Relaxed structures from a DFT study of the asymmetric 50.1° grain boundary (2 -3 0)/(-2 8 -7) (Σ39) in CsCl-type NiAl

They can include metastable forms and reference structures, such as a clean host or a free molecule. Learned potentials proposed many of the starting structures, and made any amorphous part.

A form of the boundary (121 Al and 121 Ni atoms), relaxed in r2SCAN:
242
Lattice="8.5913 0 0.0058 -2.8638 10.3254 -0.0054 -3.3395 2.8351 32.683" pbc="T T T"
Ni 4.296 0 0
Ni 7.166 0 0.01
Al -0.01 8.335 0.393
Al 2.865 8.342 0.4
Al 5.736 8.336 0.388
Ni -1.441 6.344 0.798
Ni 1.433 6.358 0.798
Ni 4.299 6.364 0.778
Al -0.003 4.366 1.19
Al 2.877 4.365 1.18
Al 5.713 4.36 1.187
Ni 4.292 2.349 1.608
Ni 1.447 2.378 1.604
Ni 7.151 2.389 1.612
Al 0.007 0.397 1.976
Al 2.864 0.375 1.969
Al 5.731 0.389 1.979
Ni -1.452 8.709 2.418
Ni 1.414 8.712 2.376
Ni 4.337 8.73 2.385
Al -0.007 6.737 2.77
Al 5.705 6.74 2.796
Al 2.872 6.761 2.783
Ni 1.468 4.772 3.142
Ni -1.473 4.752 3.174
Ni 4.278 4.766 3.178
Al 0.025 2.8 3.566
Al 2.881 2.786 3.599
Al 5.69 2.778 3.603
Ni 1.461 0.829 3.923
Ni 7.185 0.821 3.948
Ni 4.273 0.778 3.969
Al 2.916 9.136 4.279
Al -2.806 9.136 4.439
Al -0.049 9.126 4.372
Ni -1.439 7.081 4.764
Ni 1.403 7.176 4.777
Ni 4.273 7.196 4.839
Al 0.026 5.122 5.06
Al 2.83 5.186 5.142
Al 5.634 5.131 5.171
Ni 7.167 3.178 5.536
Ni 1.514 3.172 5.627
Ni 4.195 3.184 5.687
Al 0.052 1.247 5.857
Al 5.738 1.249 5.935
Al 2.874 1.098 6.017
Ni 1.558 9.491 6.106
Ni 4.301 9.515 6.293
Al 5.669 7.376 6.849
Al -0.076 7.662 6.832
Ni -1.372 5.49 6.902
Al 2.733 7.554 6.913
Ni 1.304 5.496 7.008
Ni 4.077 5.571 7.126
Al -0.002 3.498 7.578
Al 5.812 3.465 7.555
Al -2.178 9.806 7.662
Ni 7.515 1.297 7.923
Ni 1.595 1.752 7.993
Ni 0.148 9.924 7.98
Ni 4.143 1.878 8.085
Al 2.737 10.148 8.079
Al 2.786 3.972 8.323
Ni 5.749 5.329 8.928
Al -0.446 5.763 8.995
Ni 1.945 6.372 9.152
Al 4.193 7.073 9.236
Ni -1.988 7.821 9.158
Al 0.379 8.256 9.583
Al 4.919 9.673 9.799
Ni 2.658 8.843 9.943
Ni -1.29 10.288 9.947
Al 0.14 1.983 10.036
Ni 6.253 1.243 10.092
Al 1.085 10.853 10.065
Ni 2.596 2.527 10.316
Al 4.982 3.288 10.256
Ni -1.208 3.994 10.575
Al 1.239 4.566 10.726
Ni 3.642 5.205 10.817
Al 5.993 5.992 11.11
Ni -0.228 6.58 11.238
Al 2.17 7.128 11.443
Ni 4.534 7.935 11.556
Al -1.666 8.575 11.597
Ni 0.733 9.177 11.822
Al 3.112 9.943 11.948
Ni -3.072 10.593 11.966
Al -0.717 11.214 12.125
Ni 4.528 1.599 12.175
Al 6.906 2.233 12.276
Ni 0.685 2.862 12.382
Al 3.083 3.528 12.563
Ni 5.459 4.182 12.677
Al -0.735 4.834 12.881
Ni 1.645 5.459 13.08
Al 4.051 6.147 13.174
Ni -2.166 6.863 13.319
Al 0.243 7.47 13.49
Ni 2.644 8.172 13.617
Al 5.044 8.862 13.739
Ni -1.135 9.491 13.853
Al 1.229 10.182 13.987
Ni 3.624 10.86 14.106
Al -2.599 11.488 14.208
Ni 2.65 1.816 14.344
Al 5.013 2.482 14.447
Ni -1.211 3.117 14.582
Al 1.174 3.758 14.73
Ni 3.559 4.428 14.868
Al 5.95 5.106 14.996
Ni -0.258 5.741 15.165
Al 2.15 6.43 15.299
Ni 4.541 7.114 15.424
Al -1.647 7.768 15.57
Ni 0.76 8.456 15.694
Al 3.143 9.122 15.835
Ni -3.05 9.772 15.978
Al -0.685 10.424 16.088
Ni 1.691 11.098 16.216
Al -4.523 11.737 16.338
Ni 0.697 2.062 16.467
Al 3.073 2.736 16.595
Ni 5.438 3.388 16.705
Al -0.755 4.039 16.848
Ni 1.628 4.705 16.989
Al 4.035 5.392 17.113
Ni -2.153 6.047 17.259
Al 0.237 6.73 17.384
Ni 2.645 7.42 17.518
Al -3.562 8.054 17.688
Ni -1.171 8.733 17.816
Al 1.214 9.403 17.953
Ni 3.599 10.044 18.101
Al -2.625 10.678 18.236
Ni -0.262 11.345 18.34
Al 4.987 1.672 18.475
Ni -1.236 2.3 18.577
Al 1.159 2.979 18.697
Ni 3.523 3.669 18.83
Al -2.656 4.298 18.944
Ni -0.256 4.988 19.067
Al 2.145 5.69 19.193
Ni 4.554 6.298 19.364
Al -1.663 7.014 19.51
Ni 0.743 7.702 19.603
Al 3.123 8.326 19.802
Ni -3.071 8.978 20.006
Al -0.695 9.633 20.12
Ni 1.703 10.299 20.302
Al -4.518 10.928 20.407
Ni -2.14 11.562 20.508
Al 3.105 1.946 20.558
Ni 5.46 2.568 20.718
Al -0.725 3.218 20.735
Ni 1.655 3.984 20.862
Al 4.054 4.585 21.086
Ni -2.146 5.226 21.128
Al 0.218 6.032 21.241
Ni 2.616 6.58 21.445
Al -3.605 7.168 21.573
Ni -1.254 7.955 21.866
Al 1.149 8.594 21.957
Ni 3.596 9.167 22.108
Al -2.594 9.872 22.427
Ni -0.208 10.634 22.368
Al 1.303 2.307 22.619
Al 2.248 11.177 22.647
Ni -3.865 11.917 22.592
Ni 3.678 2.872 22.737
Ni -0.27 4.318 22.741
Al -2.531 3.487 22.885
Al 2.009 4.905 23.1
Al -1.805 6.087 23.448
Ni 4.376 5.339 23.525
Ni 0.443 6.789 23.532
Al 2.834 7.398 23.688
Ni -3.361 7.832 23.755
Al -0.398 9.188 24.361
Al -0.349 3.013 24.605
Ni -1.755 11.282 24.598
Ni 2.24 3.237 24.703
Ni 0.793 11.409 24.691
Ni -5.127 11.864 24.76
Al 4.566 3.355 25.021
Al -3.424 9.695 25.128
Al 2.39 9.662 25.105
Ni -1.689 7.589 25.558
Ni 1.084 7.665 25.675
Al -0.345 5.607 25.77
Al -3.281 5.785 25.835
Ni 3.76 7.671 25.782
Al 2.464 5.498 25.851
Ni -1.913 3.645 26.39
Ni 0.83 3.67 26.577
Al -3.35 11.911 26.749
Al -0.486 12.063 26.666
Al 2.336 11.914 26.826
Ni -1.807 9.977 26.996
Ni -4.779 9.982 27.147
Ni 0.874 9.989 27.056
Al -3.246 8.029 27.512
Al -0.443 7.974 27.541
Al 2.362 8.038 27.624
Ni -1.885 5.965 27.844
Ni 0.985 5.985 27.906
Ni 3.827 6.08 27.919
Al 5.194 4.025 28.245
Al 2.437 4.034 28.312
Al -0.528 4.024 28.405
Ni -4.797 12.339 28.736
Ni -1.885 12.383 28.714
Ni 0.927 12.331 28.76
Al -3.302 10.383 29.08
Al -0.493 10.375 29.085
Al 2.363 10.361 29.117
Ni -1.89 8.394 29.506
Ni 0.92 8.389 29.541
Ni 3.861 8.408 29.51
Al -3.317 6.421 29.888
Al -0.484 6.4 29.9
Al 2.395 6.424 29.914
Ni -1.949 4.431 30.299
Ni 0.974 4.449 30.307
Ni 3.84 4.452 30.265
Al -3.343 12.772 30.704
Al -0.476 12.785 30.714
Al 2.38 12.764 30.707
Ni -4.763 10.771 31.071
Ni -1.905 10.812 31.075
Ni 0.941 10.783 31.079
Al -3.325 8.801 31.496
Al -0.489 8.795 31.503
Al 2.391 8.794 31.493
Ni -1.911 6.796 31.906
Ni 0.955 6.803 31.886
Ni 3.829 6.817 31.885
Al -3.348 4.824 32.296
Al -0.477 4.818 32.284
Al 2.398 4.825 32.29
Ni -1.915 2.835 32.679
